Relaxed structures from a DFT study of the reaction AlMe2* → AlMe* + Me* (further dissociation; following AlMe3 → AlMe2* + Me*; the grafted Al is bonded to three Ru of the surface) on bare Ru(0001)

They can include metastable forms and reference structures, such as a clean host or a free molecule. Learned potentials proposed many of the starting structures, and made any amorphous part.

A slab (AlC3H9Ru64), relaxed in r2SCAN+rVV10 with the first 32 atoms held:
77
Lattice="10.788 0 0 -5.394 9.3427 0 0 0 22.5" pbc="T T F"
Ru 0 1.557 6
Ru 2.697 1.557 6
Ru 5.394 1.557 6
Ru 8.091 1.557 6
Ru -1.348 3.893 6
Ru 1.349 3.893 6
Ru 4.046 3.893 6
Ru 6.743 3.893 6
Ru -2.697 6.229 6
Ru 0 6.229 6
Ru 2.697 6.229 6
Ru 5.394 6.229 6
Ru -4.045 8.564 6
Ru -1.348 8.564 6
Ru 1.349 8.564 6
Ru 4.046 8.564 6
Ru 1.349 0.779 8.126
Ru 4.045 0.779 8.126
Ru 6.743 0.779 8.126
Ru 9.44 0.779 8.126
Ru 0 3.114 8.126
Ru 2.697 3.114 8.126
Ru 5.394 3.114 8.126
Ru 8.091 3.114 8.126
Ru -1.348 5.45 8.126
Ru 1.349 5.45 8.126
Ru 4.046 5.45 8.126
Ru 6.743 5.45 8.126
Ru -2.697 7.786 8.126
Ru 0 7.786 8.126
Ru 2.697 7.786 8.126
Ru 5.394 7.786 8.126
Ru -0.006 1.554 10.245
Ru 8.089 1.554 10.238
Ru -1.353 3.885 10.245
Ru 1.345 3.904 10.227
Ru 6.741 3.906 10.223
Ru 2.699 6.234 10.233
Ru -1.352 8.574 10.244
Ru 2.695 1.555 10.251
Ru 5.391 1.556 10.253
Ru 4.045 3.899 10.251
Ru -2.701 6.22 10.262
Ru -0.001 6.218 10.26
Ru 5.392 6.235 10.257
Ru -4.055 8.569 10.253
Ru 1.353 8.573 10.259
Ru 4.042 8.56 10.267
Ru 1.326 0.805 12.3
Ru 4.042 0.829 12.292
Ru 6.748 0.809 12.298
Ru 9.438 0.794 12.311
Ru 0.063 3.102 12.303
Ru 2.689 3.085 12.289
Ru 5.399 3.112 12.293
Ru 8.016 3.098 12.309
Ru 1.38 5.439 12.335
Ru 6.712 5.428 12.299
Ru 4.047 5.462 12.344
Ru -2.706 7.77 12.321
Ru -0.028 7.793 12.308
Ru 2.702 7.79 12.34
Ru 5.41 7.811 12.298
Ru -1.354 5.521 12.387
C 2.708 6.226 14.018
C -1.35 7.019 14.032
Al -1.364 3.548 14.277
H -2.251 7.652 14.308
H -0.46 7.681 14.285
H 1.814 5.708 14.441
H 2.694 7.266 14.429
H 3.592 5.727 14.474
H -1.331 6.259 14.82
C -1.33 3.758 16.218
H -0.504 4.397 16.542
H -2.262 4.19 16.59
H -1.198 2.786 16.701

A slab (AlC3H9Ru64), relaxed in r2SCAN+rVV10 with the first 32 atoms held:
77
Lattice="10.788 0 0 -5.394 9.3427 0 0 0 22.5" pbc="T T F"
Ru 0 1.557 6
Ru 2.697 1.557 6
Ru 5.394 1.557 6
Ru 8.091 1.557 6
Ru -1.348 3.893 6
Ru 1.349 3.893 6
Ru 4.046 3.893 6
Ru 6.743 3.893 6
Ru -2.697 6.229 6
Ru 0 6.229 6
Ru 2.697 6.229 6
Ru 5.394 6.229 6
Ru -4.045 8.564 6
Ru -1.348 8.564 6
Ru 1.349 8.564 6
Ru 4.046 8.564 6
Ru 1.349 0.779 8.126
Ru 4.045 0.779 8.126
Ru 6.743 0.779 8.126
Ru 9.44 0.779 8.126
Ru 0 3.114 8.126
Ru 2.697 3.114 8.126
Ru 5.394 3.114 8.126
Ru 8.091 3.114 8.126
Ru -1.348 5.45 8.126
Ru 1.349 5.45 8.126
Ru 4.046 5.45 8.126
Ru 6.743 5.45 8.126
Ru -2.697 7.786 8.126
Ru 0 7.786 8.126
Ru 2.697 7.786 8.126
Ru 5.394 7.786 8.126
Ru 0.007 1.552 10.233
Ru 5.403 1.552 10.241
Ru 8.086 1.557 10.246
Ru -1.351 3.904 10.233
Ru 1.338 3.889 10.237
Ru 1.346 8.579 10.24
Ru 2.688 1.562 10.257
Ru 4.034 3.909 10.25
Ru 6.745 3.901 10.251
Ru -2.703 6.238 10.263
Ru -0.003 6.222 10.256
Ru 2.703 6.214 10.251
Ru 5.393 6.23 10.257
Ru -4.043 8.557 10.263
Ru -1.359 8.561 10.261
Ru 4.051 8.568 10.252
Ru 1.311 0.769 12.307
Ru 4.024 0.79 12.313
Ru 6.787 0.809 12.285
Ru 9.445 0.802 12.295
Ru -0.07 3.078 12.298
Ru 5.39 3.126 12.311
Ru 8.111 3.113 12.294
Ru -1.378 5.427 12.308
Ru 4.077 5.472 12.31
Ru 6.747 5.46 12.301
Ru -2.713 7.777 12.306
Ru -0.004 7.768 12.312
Ru 2.701 7.785 12.311
Ru 5.403 7.788 12.3
Ru 2.781 3.076 12.392
Ru 1.354 5.547 12.393
C 4.031 2.345 14.035
C 1.349 6.993 14.035
H 4.162 1.222 14.233
H 5.067 2.783 14.242
H 0.443 7.668 14.233
H 2.248 7.674 14.238
Al 1.174 3.799 14.252
H 3.491 2.652 14.938
H 1.349 6.378 14.94
C 1.337 3.896 16.197
H 2.272 4.37 16.512
H 1.302 2.898 16.642
H 0.512 4.47 16.629

A slab (AlC3H9Ru64), relaxed in r2SCAN+rVV10 with the first 32 atoms held:
77
Lattice="10.788 0 0 -5.394 9.3427 0 0 0 22.5" pbc="T T F"
Ru 0 1.557 6
Ru 2.697 1.557 6
Ru 5.394 1.557 6
Ru 8.091 1.557 6
Ru -1.348 3.893 6
Ru 1.349 3.893 6
Ru 4.046 3.893 6
Ru 6.743 3.893 6
Ru -2.697 6.229 6
Ru 0 6.229 6
Ru 2.697 6.229 6
Ru 5.394 6.229 6
Ru -4.045 8.564 6
Ru -1.348 8.564 6
Ru 1.349 8.564 6
Ru 4.046 8.564 6
Ru 1.349 0.779 8.126
Ru 4.045 0.779 8.126
Ru 6.743 0.779 8.126
Ru 9.44 0.779 8.126
Ru 0 3.114 8.126
Ru 2.697 3.114 8.126
Ru 5.394 3.114 8.126
Ru 8.091 3.114 8.126
Ru -1.348 5.45 8.126
Ru 1.349 5.45 8.126
Ru 4.046 5.45 8.126
Ru 6.743 5.45 8.126
Ru -2.697 7.786 8.126
Ru 0 7.786 8.126
Ru 2.697 7.786 8.126
Ru 5.394 7.786 8.126
Ru -1.348 3.896 10.234
Ru 6.736 3.89 10.247
Ru -2.69 6.228 10.248
Ru -0.003 6.233 10.244
Ru -4.056 8.566 10.224
Ru -1.345 8.561 10.242
Ru 1.344 8.564 10.21
Ru -0.005 1.561 10.257
Ru 2.698 1.555 10.25
Ru 5.393 1.563 10.258
Ru 8.084 1.555 10.26
Ru 1.345 3.893 10.255
Ru 4.047 3.893 10.26
Ru 2.697 6.225 10.262
Ru 5.389 6.23 10.254
Ru 4.046 8.563 10.257
Ru 1.348 0.771 12.296
Ru 4.019 0.789 12.304
Ru 6.722 0.774 12.325
Ru 9.48 0.782 12.285
Ru 0.04 3.097 12.291
Ru 2.702 3.113 12.3
Ru 5.371 3.124 12.298
Ru 8.109 3.129 12.32
Ru 1.353 5.415 12.297
Ru 4.041 5.435 12.3
Ru 6.698 5.474 12.291
Ru -2.735 7.815 12.298
Ru 2.7 7.773 12.328
Ru 5.404 7.786 12.296
Ru -1.379 5.391 12.413
Ru 0.045 7.807 12.399
C 1.349 8.551 14.007
H 6.882 0.341 14.203
H 8.284 3.268 14.186
C -2.012 4.325 14.222
H 2.402 8.118 14.207
Al -1.489 7.114 14.296
H -1.129 4.101 14.83
H -2.747 4.842 14.851
H 0.853 8.26 14.939
C -1.375 7.104 16.243
H -0.585 6.437 16.598
H -1.171 8.106 16.63
H -2.316 6.771 16.689

A slab (AlC3H9Ru64), relaxed in r2SCAN+rVV10 with the first 32 atoms held:
77
Lattice="10.788 0 0 -5.394 9.3427 0 0 0 22.5" pbc="T T F"
Ru 0 1.557 6
Ru 2.697 1.557 6
Ru 5.394 1.557 6
Ru 8.091 1.557 6
Ru -1.348 3.893 6
Ru 1.348 3.893 6
Ru 4.045 3.893 6
Ru 6.743 3.893 6
Ru -2.697 6.228 6
Ru 0 6.228 6
Ru 2.697 6.228 6
Ru 5.394 6.228 6
Ru -4.045 8.564 6
Ru -1.348 8.564 6
Ru 1.348 8.564 6
Ru 4.045 8.564 6
Ru 1.348 0.779 8.126
Ru 4.045 0.779 8.126
Ru 6.743 0.779 8.126
Ru 9.44 0.779 8.126
Ru 0 3.114 8.126
Ru 2.697 3.114 8.126
Ru 5.394 3.114 8.126
Ru 8.091 3.114 8.126
Ru -1.348 5.45 8.126
Ru 1.348 5.45 8.126
Ru 4.045 5.45 8.126
Ru 6.743 5.45 8.126
Ru -2.697 7.786 8.126
Ru 0 7.786 8.126
Ru 2.697 7.786 8.126
Ru 5.394 7.786 8.126
Ru 0.006 1.553 10.234
Ru 5.403 1.551 10.241
Ru 8.086 1.557 10.246
Ru -1.351 3.904 10.233
Ru 1.338 3.889 10.238
Ru 1.346 8.58 10.24
Ru 2.688 1.562 10.257
Ru 4.034 3.909 10.251
Ru 6.745 3.901 10.252
Ru -2.703 6.238 10.263
Ru -0.003 6.223 10.256
Ru 2.703 6.215 10.251
Ru 5.393 6.231 10.257
Ru -4.042 8.557 10.263
Ru -1.359 8.562 10.261
Ru 4.051 8.568 10.252
Ru 1.31 0.768 12.307
Ru 4.025 0.79 12.313
Ru 6.787 0.808 12.285
Ru 9.445 0.802 12.295
Ru -0.069 3.078 12.299
Ru 5.391 3.127 12.311
Ru 8.111 3.113 12.294
Ru -1.378 5.427 12.308
Ru 4.077 5.472 12.31
Ru 6.747 5.461 12.3
Ru -2.713 7.778 12.306
Ru -0.004 7.768 12.312
Ru 2.701 7.785 12.311
Ru 5.403 7.788 12.3
Ru 2.781 3.076 12.392
Ru 1.354 5.547 12.391
C 4.031 2.343 14.036
C 1.347 6.993 14.035
H 4.163 1.22 14.233
H 5.067 2.781 14.244
H 0.441 7.669 14.233
H 2.245 7.672 14.24
Al 1.181 3.797 14.253
H 3.491 2.647 14.939
H 1.342 6.374 14.938
C 1.346 3.896 16.198
H 2.26 4.409 16.51
H 1.357 2.896 16.64
H 0.498 4.431 16.635

A slab (AlC3H9Ru64), relaxed in r2SCAN+rVV10 with the first 32 atoms held:
77
Lattice="10.788 0 0 -5.394 9.3427 0 0 0 22.5" pbc="T T F"
Ru 0 1.557 6
Ru 2.697 1.557 6
Ru 5.394 1.557 6
Ru 8.091 1.557 6
Ru -1.348 3.893 6
Ru 1.349 3.893 6
Ru 4.046 3.893 6
Ru 6.743 3.893 6
Ru -2.697 6.229 6
Ru 0 6.229 6
Ru 2.697 6.229 6
Ru 5.394 6.229 6
Ru -4.045 8.564 6
Ru -1.348 8.564 6
Ru 1.349 8.564 6
Ru 4.046 8.564 6
Ru 1.349 0.779 8.126
Ru 4.045 0.779 8.126
Ru 6.743 0.779 8.126
Ru 9.44 0.779 8.126
Ru 0 3.114 8.126
Ru 2.697 3.114 8.126
Ru 5.394 3.114 8.126
Ru 8.091 3.114 8.126
Ru -1.348 5.45 8.126
Ru 1.349 5.45 8.126
Ru 4.046 5.45 8.126
Ru 6.743 5.45 8.126
Ru -2.697 7.786 8.126
Ru 0 7.786 8.126
Ru 2.697 7.786 8.126
Ru 5.394 7.786 8.126
Ru 8.085 1.565 10.249
Ru -1.352 3.886 10.24
Ru 1.347 3.899 10.232
Ru 6.739 3.899 10.227
Ru 2.696 6.228 10.229
Ru -4.055 8.567 10.245
Ru 4.042 8.556 10.236
Ru -0.001 1.563 10.255
Ru 2.698 1.553 10.254
Ru 5.389 1.555 10.256
Ru 4.046 3.896 10.254
Ru -2.706 6.229 10.256
Ru 0.003 6.227 10.254
Ru 5.395 6.227 10.253
Ru -1.352 8.57 10.251
Ru 1.353 8.57 10.252
Ru 9.439 0.744 12.313
Ru 1.326 0.797 12.304
Ru 4.043 0.82 12.3
Ru 6.75 0.801 12.304
Ru 0.022 3.126 12.316
Ru 2.693 3.078 12.292
Ru 5.396 3.103 12.296
Ru 8.056 3.128 12.322
Ru 1.373 5.435 12.328
Ru 6.716 5.428 12.293
Ru -1.357 5.473 12.325
Ru 4.046 5.461 12.345
Ru -2.689 7.77 12.328
Ru -0.046 7.792 12.315
Ru 2.702 7.779 12.331
Ru 5.411 7.806 12.291
C 2.698 6.219 14.011
C -1.353 7.028 14.026
Al 9.431 2.285 14.308
H 1.803 5.693 14.427
H 2.684 7.252 14.434
H -0.463 7.563 14.435
H 3.582 5.713 14.463
H -1.337 6.008 14.469
H -2.242 7.541 14.461
C 9.43 2.323 16.258
H -0.46 2.814 16.642
H 8.559 2.863 16.637
H 9.402 1.31 16.667

A slab (AlC3H9Ru64), relaxed in r2SCAN+rVV10 with the first 32 atoms held:
77
Lattice="10.788 0 0 -5.394 9.3427 0 0 0 22.5" pbc="T T F"
Ru 0 1.557 6
Ru 2.697 1.557 6
Ru 5.394 1.557 6
Ru 8.091 1.557 6
Ru -1.348 3.893 6
Ru 1.349 3.893 6
Ru 4.046 3.893 6
Ru 6.743 3.893 6
Ru -2.697 6.229 6
Ru 0 6.229 6
Ru 2.697 6.229 6
Ru 5.394 6.229 6
Ru -4.045 8.564 6
Ru -1.348 8.564 6
Ru 1.349 8.564 6
Ru 4.046 8.564 6
Ru 1.349 0.779 8.126
Ru 4.045 0.779 8.126
Ru 6.743 0.779 8.126
Ru 9.44 0.779 8.126
Ru 0 3.114 8.126
Ru 2.697 3.114 8.126
Ru 5.394 3.114 8.126
Ru 8.091 3.114 8.126
Ru -1.348 5.45 8.126
Ru 1.349 5.45 8.126
Ru 4.046 5.45 8.126
Ru 6.743 5.45 8.126
Ru -2.697 7.786 8.126
Ru 0 7.786 8.126
Ru 2.697 7.786 8.126
Ru 5.394 7.786 8.126
Ru 2.696 1.562 10.237
Ru 8.086 1.57 10.246
Ru -1.355 3.882 10.241
Ru 1.344 3.893 10.243
Ru 6.739 3.897 10.234
Ru 0.003 6.223 10.25
Ru 2.69 6.232 10.227
Ru -4.06 8.564 10.231
Ru 1.355 8.574 10.248
Ru 0 1.56 10.269
Ru 5.39 1.555 10.251
Ru 4.05 3.893 10.264
Ru -2.706 6.229 10.253
Ru 5.396 6.228 10.264
Ru -1.353 8.571 10.25
Ru 4.046 8.564 10.25
Ru 1.427 0.736 12.316
Ru 9.353 0.742 12.321
Ru 4.034 0.815 12.291
Ru 6.743 0.767 12.292
Ru 2.692 3.089 12.288
Ru 5.396 3.103 12.337
Ru 8.06 3.12 12.335
Ru -0.003 3.198 12.317
Ru 1.373 5.438 12.33
Ru 6.717 5.436 12.328
Ru -1.331 5.482 12.309
Ru 4.008 5.478 12.32
Ru -2.683 7.783 12.32
Ru -0.044 7.798 12.309
Ru 2.704 7.782 12.334
Ru 5.407 7.796 12.291
C 6.714 3.908 14.019
C 2.678 6.231 14.028
C -1.345 7.015 14.021
Al 0.021 1.543 14.148
H 6.703 4.956 14.415
H 1.785 5.705 14.443
H -1.317 5.977 14.43
H -0.459 7.54 14.446
H 5.826 3.404 14.464
H 7.608 3.414 14.461
H 3.563 5.72 14.469
H 2.668 7.262 14.452
H -2.237 7.509 14.466

A slab (AlC3H9Ru64), relaxed in r2SCAN+rVV10 with the first 32 atoms held:
77
Lattice="10.788 0 0 -5.394 9.3427 0 0 0 22.5" pbc="T T F"
Ru 0 1.557 6
Ru 2.697 1.557 6
Ru 5.394 1.557 6
Ru 8.091 1.557 6
Ru -1.348 3.893 6
Ru 1.349 3.893 6
Ru 4.046 3.893 6
Ru 6.743 3.893 6
Ru -2.697 6.229 6
Ru 0 6.229 6
Ru 2.697 6.229 6
Ru 5.394 6.229 6
Ru -4.045 8.564 6
Ru -1.348 8.564 6
Ru 1.349 8.564 6
Ru 4.046 8.564 6
Ru 1.349 0.779 8.126
Ru 4.045 0.779 8.126
Ru 6.743 0.779 8.126
Ru 9.44 0.779 8.126
Ru 0 3.114 8.126
Ru 2.697 3.114 8.126
Ru 5.394 3.114 8.126
Ru 8.091 3.114 8.126
Ru -1.348 5.45 8.126
Ru 1.349 5.45 8.126
Ru 4.046 5.45 8.126
Ru 6.743 5.45 8.126
Ru -2.697 7.786 8.126
Ru 0 7.786 8.126
Ru 2.697 7.786 8.126
Ru 5.394 7.786 8.126
Ru 2.701 1.564 10.239
Ru 8.091 1.561 10.248
Ru -1.351 3.888 10.238
Ru 1.343 3.888 10.246
Ru 2.695 6.234 10.23
Ru -4.061 8.561 10.228
Ru -1.348 8.572 10.247
Ru 4.041 8.564 10.243
Ru -0.007 1.561 10.273
Ru 5.389 1.553 10.252
Ru 4.043 3.902 10.259
Ru 6.738 3.904 10.256
Ru -2.705 6.221 10.254
Ru -0.003 6.223 10.256
Ru 5.398 6.217 10.261
Ru 1.356 8.564 10.251
Ru 1.431 0.734 12.307
Ru 9.39 0.728 12.324
Ru 4.004 0.8 12.291
Ru 6.746 0.818 12.322
Ru 2.692 3.085 12.29
Ru 5.409 3.092 12.32
Ru 8.054 3.107 12.318
Ru -0.003 3.199 12.324
Ru 1.372 5.434 12.33
Ru -1.348 5.478 12.322
Ru 4.034 5.473 12.337
Ru 6.711 5.473 12.294
Ru -2.688 7.775 12.323
Ru -0.048 7.782 12.306
Ru 2.709 7.772 12.333
Ru 5.407 7.786 12.289
C 6.718 2.34 14.03
C 2.677 6.222 14.024
C -1.343 7.012 14.025
Al 0.052 1.542 14.155
H 1.785 5.698 14.445
H -1.317 5.979 14.445
H 2.671 7.255 14.447
H -0.443 7.536 14.428
H 6.742 1.308 14.452
H 5.821 2.837 14.465
H 7.605 2.865 14.451
H 3.566 5.714 14.463
H -2.221 7.516 14.483

A slab (AlC3H9Ru64), relaxed in r2SCAN+rVV10 with the first 32 atoms held:
77
Lattice="10.788 0 0 -5.394 9.3427 0 0 0 22.5" pbc="T T F"
Ru 0 1.557 6
Ru 2.697 1.557 6
Ru 5.394 1.557 6
Ru 8.091 1.557 6
Ru -1.348 3.893 6
Ru 1.349 3.893 6
Ru 4.046 3.893 6
Ru 6.743 3.893 6
Ru -2.697 6.229 6
Ru 0 6.229 6
Ru 2.697 6.229 6
Ru 5.394 6.229 6
Ru -4.045 8.564 6
Ru -1.348 8.564 6
Ru 1.349 8.564 6
Ru 4.046 8.564 6
Ru 1.349 0.779 8.126
Ru 4.045 0.779 8.126
Ru 6.743 0.779 8.126
Ru 9.44 0.779 8.126
Ru 0 3.114 8.126
Ru 2.697 3.114 8.126
Ru 5.394 3.114 8.126
Ru 8.091 3.114 8.126
Ru -1.348 5.45 8.126
Ru 1.349 5.45 8.126
Ru 4.046 5.45 8.126
Ru 6.743 5.45 8.126
Ru -2.697 7.786 8.126
Ru 0 7.786 8.126
Ru 2.697 7.786 8.126
Ru 5.394 7.786 8.126
Ru 2.7 1.57 10.234
Ru 8.084 1.56 10.239
Ru -1.349 3.888 10.244
Ru 1.346 3.894 10.241
Ru 2.695 6.226 10.228
Ru -4.055 8.554 10.236
Ru -1.349 8.563 10.225
Ru 4.049 8.566 10.25
Ru -0.006 1.564 10.269
Ru 5.393 1.565 10.254
Ru 4.057 3.9 10.261
Ru 6.731 3.896 10.26
Ru -2.703 6.235 10.254
Ru 0.007 6.229 10.254
Ru 5.385 6.227 10.26
Ru 1.348 8.57 10.257
Ru 1.401 0.748 12.294
Ru 9.355 0.737 12.323
Ru 4.039 0.776 12.338
Ru 6.757 0.797 12.292
Ru 2.705 3.102 12.289
Ru 5.367 3.092 12.294
Ru 8.069 3.141 12.322
Ru 0.02 3.181 12.323
Ru -1.377 5.411 12.311
Ru 1.36 5.45 12.33
Ru 6.763 5.442 12.319
Ru 4.017 5.46 12.337
Ru -2.693 7.827 12.329
Ru -0.03 7.814 12.318
Ru 2.698 7.786 12.333
Ru 5.41 7.8 12.291
C 8.07 4.695 14.029
C 2.685 6.244 14.021
C -1.336 8.56 14.023
Al 0.032 1.52 14.155
H -1.806 5.189 14.44
H 3.582 5.724 14.436
H -2.245 8.051 14.427
H 4.053 0.242 14.461
H 8.05 3.675 14.471
H 7.195 5.24 14.453
H 1.799 5.72 14.451
H 2.691 7.269 14.459
H -0.456 8.036 14.462

A slab (AlC3H9Ru64), relaxed in r2SCAN+rVV10 with the first 32 atoms held:
77
Lattice="10.788 0 0 -5.394 9.3427 0 0 0 22.5" pbc="T T F"
Ru 0 1.557 6
Ru 2.697 1.557 6
Ru 5.394 1.557 6
Ru 8.091 1.557 6
Ru -1.348 3.893 6
Ru 1.348 3.893 6
Ru 4.045 3.893 6
Ru 6.743 3.893 6
Ru -2.697 6.228 6
Ru 0 6.228 6
Ru 2.697 6.228 6
Ru 5.394 6.228 6
Ru -4.045 8.564 6
Ru -1.348 8.564 6
Ru 1.348 8.564 6
Ru 4.045 8.564 6
Ru 1.348 0.779 8.126
Ru 4.045 0.779 8.126
Ru 6.743 0.779 8.126
Ru 9.44 0.779 8.126
Ru 0 3.114 8.126
Ru 2.697 3.114 8.126
Ru 5.394 3.114 8.126
Ru 8.091 3.114 8.126
Ru -1.348 5.45 8.126
Ru 1.348 5.45 8.126
Ru 4.045 5.45 8.126
Ru 6.743 5.45 8.126
Ru -2.697 7.786 8.126
Ru 0 7.786 8.126
Ru 2.697 7.786 8.126
Ru 5.394 7.786 8.126
Ru 5.389 1.566 10.243
Ru -1.352 3.89 10.235
Ru 6.739 3.888 10.244
Ru 2.695 6.221 10.236
Ru -4.06 8.561 10.242
Ru -1.355 8.572 10.25
Ru 1.359 8.567 10.235
Ru 4.042 8.562 10.246
Ru -0.006 1.561 10.252
Ru 2.695 1.55 10.251
Ru 8.091 1.564 10.266
Ru 1.347 3.902 10.257
Ru 4.049 3.9 10.257
Ru -2.7 6.227 10.256
Ru -0.001 6.223 10.252
Ru 5.393 6.233 10.255
Ru 6.655 0.737 12.312
Ru 9.479 0.723 12.325
Ru 1.326 0.812 12.327
Ru 4.082 0.8 12.292
Ru 0.029 3.105 12.311
Ru 2.681 3.07 12.311
Ru 5.4 3.109 12.298
Ru 8.084 3.208 12.326
Ru 6.714 5.429 12.293
Ru -1.363 5.478 12.322
Ru 1.377 5.468 12.324
Ru 4.048 5.467 12.339
Ru -2.685 7.763 12.321
Ru -0.043 7.795 12.309
Ru 2.711 7.76 12.328
Ru 5.404 7.799 12.295
C 1.375 2.335 14.033
C 2.694 6.2 14.029
C -1.359 7.012 14.024
Al 8.021 1.581 14.154
H 2.284 2.829 14.449
H 0.497 2.877 14.45
H 1.787 5.67 14.417
H -1.358 5.98 14.446
H -2.258 7.517 14.448
H 1.347 1.313 14.473
H 3.57 5.673 14.47
H 2.679 7.214 14.48
H -0.479 7.536 14.46
